Relaxed structures: Fm-3m SrTe(100) on P42/mnm MgTa2O6(100)

2 cells of SrTe(100) on 1 of MgTa2O6(100), with [011] along [010]; the film is strained by −0.4% and −2.9% in the plane and +0.7% along its normal. The learned potential PET-MAD placed the film on the substrate, for up to three pairs of terminations. DFT then relaxed up to 6 Å on each side of the interface, with the rest of the substrate held and the rest of the film rigid, and the same atoms of each slab alone.

The interface (8 Mg, 48 O, 12 Sr, 16 Ta and 12 Te atoms), relaxed in r2SCAN+rVV10:
96
Lattice="4.7057 0 0 0 9.1756 0 0 0 51.2" pbc="T T F"
O 2.829 2.908 6.854
O 2.824 6.266 6.851
O 3.132 0 6.988
Mg 2.354 4.588 7.83
Ta 2.459 1.528 7.959
Ta 2.459 7.645 7.957
O 1.206 9.173 8.575
O 1.237 2.949 8.814
O 1.24 6.227 8.818
O 3.691 1.589 9.368
O 3.742 4.588 9.4
O 3.692 7.586 9.366
Mg 0.037 -0.001 10.245
Ta 0.013 3.071 10.276
Ta 0.014 6.106 10.278
O 0.942 1.605 11.209
O 0.9 4.588 11.166
O 0.941 7.571 11.211
O 3.244 0 11.733
O 3.284 2.977 11.684
O 3.283 6.199 11.684
Ta 2.353 1.539 12.63
Mg 2.353 4.588 12.63
Ta 2.353 7.637 12.63
O 1.456 0 13.526
O 1.403 2.984 13.58
O 1.403 6.192 13.58
O 3.756 1.604 14.032
O 3.756 7.571 14.032
O 3.809 4.588 14.086
Mg 0 0 14.982
Ta 0 3.049 14.982
Ta 0 6.127 14.982
O 0.95 1.604 15.932
O 0.897 4.588 15.879
O 0.95 7.571 15.932
O 3.25 0 16.439
O 3.303 2.984 16.385
O 3.303 6.192 16.385
Ta 2.353 1.539 17.335
Mg 2.353 4.588 17.335
Ta 2.353 7.637 17.335
O 1.456 0 18.232
O 1.403 2.984 18.285
O 1.403 6.192 18.285
O 3.756 1.604 18.738
O 3.756 7.571 18.738
O 3.809 4.588 18.791
Mg 0 0 19.688
Ta 0 3.049 19.688
Ta 0 6.127 19.688
O 0.946 1.634 20.648
O 0.909 4.588 20.561
O 0.979 7.6 20.579
O 3.299 2.969 21.147
O 3.356 6.216 21.124
O 3.276 0.073 21.186
Mg 2.379 4.592 22.034
Ta 2.386 7.749 21.959
Ta 2.289 1.621 22.161
O 1.341 6.174 22.763
O 1.371 9.166 22.9
O 1.242 3.002 23.016
O 3.575 7.571 23.503
O 3.551 1.656 23.648
O 3.591 4.555 23.669
Ta 0.082 6.093 24.102
Mg 4.685 9.088 24.499
Ta 0.007 3.039 24.59
O 0.918 4.661 25.16
O 0.695 7.332 25.314
O 0.764 1.551 25.372
Te 3.463 3.595 27.316
Sr 1.143 6.028 27.404
Te 3.436 8.302 27.666
Sr 1.121 1.308 27.751
Sr 3.498 3.659 30.905
Te 1.141 5.92 30.862
Sr 3.489 8.223 30.934
Te 1.137 1.38 31.009
Sr 1.137 1.358 34.276
Te 3.49 3.651 34.276
Sr 1.137 5.945 34.276
Te 3.49 8.239 34.276
Te 1.137 1.358 37.638
Sr 3.49 3.651 37.638
Te 1.137 5.945 37.638
Sr 3.49 8.239 37.638
Sr 1.142 1.361 41.002
Te 3.493 3.656 40.957
Sr 1.142 5.949 41.002
Te 3.493 8.244 40.957
Sr 3.495 3.655 44.227
Sr 3.495 8.242 44.227
Te 1.141 1.362 44.36
Te 1.141 5.95 44.36

The strained slab of Fm-3m SrTe(100) alone (12 Sr and 12 Te atoms), relaxed in r2SCAN+rVV10:
24
Lattice="4.7057 0 0 0 9.1756 0 0 0 30.24" pbc="T T F"
Te 3.486 3.653 6.717
Te 3.486 8.24 6.717
Sr 1.134 5.946 6.85
Sr 1.135 1.356 6.851
Te 1.13 1.357 10.12
Sr 3.484 3.65 10.074
Te 1.129 5.946 10.119
Sr 3.483 8.239 10.074
Sr 1.128 1.354 13.439
Te 3.481 3.648 13.439
Sr 1.128 5.942 13.439
Te 3.481 8.236 13.439
Te 1.128 1.354 16.801
Sr 3.481 3.648 16.801
Te 1.128 5.942 16.801
Sr 3.481 8.236 16.801
Te 3.484 3.653 20.12
Te 3.484 8.241 20.12
Sr 1.133 1.358 20.165
Sr 1.133 5.946 20.165
Sr 3.486 3.651 23.39
Sr 3.486 8.239 23.39
Te 1.132 1.359 23.523
Te 1.132 5.947 23.523
